Relaxed structures from a DFT study of interstitial H in amorphous In-Ga-Zn oxide (In:Ga:Zn = 3:2:1)

They can include metastable forms and reference structures, such as a clean host or a free molecule. Learned potentials proposed many of the starting structures, and made any amorphous part.

A periodic cell (Ga24HIn36O102Zn12, charge -1), relaxed in HSE06:
175
Lattice="13.0278 0 0 0 13.0278 0 0 0 13.0278" pbc="T T T"
Ga 2.748 5.673 0.109
O 7.634 5.74 0.109
O 8.606 10.221 0.25
In 6.15 11.107 0.213
In 3.629 0.868 0.292
O 7.034 2.84 0.279
O 8.968 1.018 0.388
O 4.445 6.117 0.738
O 9.695 7.907 0.671
O 3.921 3.063 0.777
Ga 10.433 9.745 0.782
O 11.085 11.478 0.93
In 12.783 5.114 0.972
O 5.781 12.949 1.147
Ga 2.778 10.642 1.162
In 7.67 8.445 1.331
O 1.085 9.958 1.319
In 10.479 2.353 1.399
O 1.792 4.909 1.412
Zn 7.55 4.447 1.561
O 0.531 12.748 1.732
In 7.409 1.242 1.768
O 3.521 8.706 1.867
O 11.67 3.852 2.047
O 6.424 10.133 2.011
Ga 2.66 3.362 2.086
O 1.06 2.503 2.231
O 9.268 5.596 2.232
O 3.217 0.851 2.313
In 12.637 11 2.424
O 8.639 2.895 2.483
Ga 4.918 6.14 2.538
O 12.34 6.579 2.465
O 11.181 9.388 2.545
O 3.8 11.16 2.614
In 10.404 7.334 2.653
Ga 1.467 0.821 2.828
Ga 4.926 9.472 2.849
O 6.13 4.814 2.878
O 5.923 7.677 2.933
O 11.173 1.443 3.163
O 8.601 8.411 3.239
In 4.86 12.939 3.17
O 8.422 0.023 3.397
O 6.103 1.641 3.419
Zn 2.713 7.893 3.517
In 12.601 2.964 3.71
O 3.465 3.34 3.727
O 3.559 6.176 3.748
In 9.221 4.349 3.885
Ga 10.18 0.203 4.004
O 11.212 11.707 3.965
In 5.498 3.449 4.33
O 0.943 11.062 4.29
Zn 7.674 11.467 4.308
O 0.828 1.143 4.524
O 0.683 4.559 4.532
In 12.777 6.427 4.47
In 7.26 7.487 4.522
O 4.032 9.288 4.47
Zn 2.866 11.098 4.452
O 1.155 7.929 4.571
O 11.057 4.118 4.73
In 10.648 9.757 4.704
O 5.863 11.771 4.657
Zn 7.684 1.532 4.766
O 10.964 7.656 4.815
O 3.577 12.901 4.991
O 7.567 3.623 5.117
In 2.644 4.728 5.056
O 8.672 6.099 5.228
O 8.961 10.705 5.455
O 9.561 1.217 5.569
In 12.69 12.253 5.584
O 6.811 8.88 6.042
In 1.052 9.357 5.998
In 2.163 1.1 6.1
O 4.462 3.99 6.136
Ga 5.152 12.875 6.147
O 6.439 1.126 6.193
O 12.194 10.209 6.185
In 4.789 9.598 6.349
O 6.278 6.235 6.354
H 9.206 1.085 6.487
Ga 11.428 4.351 6.487
Ga 7.717 4.98 6.463
O 12.29 6.016 6.635
O 2.784 10.314 6.631
O 2.452 6.021 6.668
In 10.123 6.952 6.68
Zn 11.391 1.054 6.809
O 12.122 2.833 7.142
O 1.904 2.917 7.138
Zn 4.399 5.922 7.061
O 9.82 4.838 7.246
O 1.177 12.666 7.25
O 3.876 0.806 7.375
O 10.129 8.89 7.418
In 8.429 10.111 7.377
O 5.142 11.408 7.367
Ga 6.686 7.709 7.591
Ga 0.975 6.376 7.712
O 4.765 7.889 7.75
Zn 7.045 1.933 7.785
O 0.579 8.233 7.754
In 3.877 2.983 7.931
O 7.397 4.009 7.972
O 8.347 6.951 8.019
Zn 11.853 9.459 8.038
O 8.918 1.613 8.114
In 3.079 11.878 8.095
Ga 0.458 3.158 8.33
O 11.29 0.128 8.508
O 7.963 11.785 8.54
O 6.969 9.254 8.664
In 9.322 3.518 8.917
O 0.638 4.938 8.911
O 4.4 4.96 8.87
O 5.638 2.316 9.066
In 0.101 12.734 9.237
O 2.45 7.132 9.333
Ga 3.99 8.233 9.401
O 12.458 10.588 9.428
In 6.071 11.068 9.354
In 9.443 13.003 9.366
O 4.006 10.009 9.606
O 11.145 3.845 9.729
In 6.33 4.343 9.742
O 0.26 1.982 9.788
O 3.11 2.339 9.808
Zn 0.952 8.393 9.798
O 1.982 12.196 9.787
Ga 8.565 7.169 9.864
O 4.627 12.466 10.036
Ga 4.562 1.242 10.14
O 12.331 7.464 10.065
Ga 3.438 5.777 10.228
O 6.957 6.379 10.245
O 7.984 3.333 10.551
In 12.139 5.489 10.551
O 9.164 8.755 10.612
O 9.861 6.21 10.764
O 4.471 7.229 10.931
O 9.825 1.336 10.982
O 9.743 11.598 10.964
In 1.685 2.957 11.159
Ga 12.671 10.519 11.235
In 3.015 11.105 11.159
In 11.582 2.53 11.262
Zn 10.901 7.957 11.316
O 1.336 9.663 11.282
O 6.838 10.943 11.32
Ga 8.555 10.267 11.402
O 2.642 4.808 11.513
O 5.414 4.697 11.602
O 12.703 12.323 11.592
O 4.969 1.579 11.891
O 13.015 3.989 11.881
Ga 6.326 6.367 12
Ga 8.568 2.478 12.064
O 11.824 9.328 12.414
In 10.45 12.774 12.508
O 1.756 1.506 12.568
O 11.721 6.215 12.614
Ga 5.344 3.235 12.676
O 9.967 3.573 12.683
O 2.135 7.355 12.74
O 6.27 8.059 12.839
O 4.189 10.231 12.777
In 9.679 5.732 12.894
In 4.144 8.138 12.928
Ga 0.474 0.274 12.995
O 11.848 1.319 12.992
Zn 0.724 8.614 13.014
O 2.524 12.103 12.97
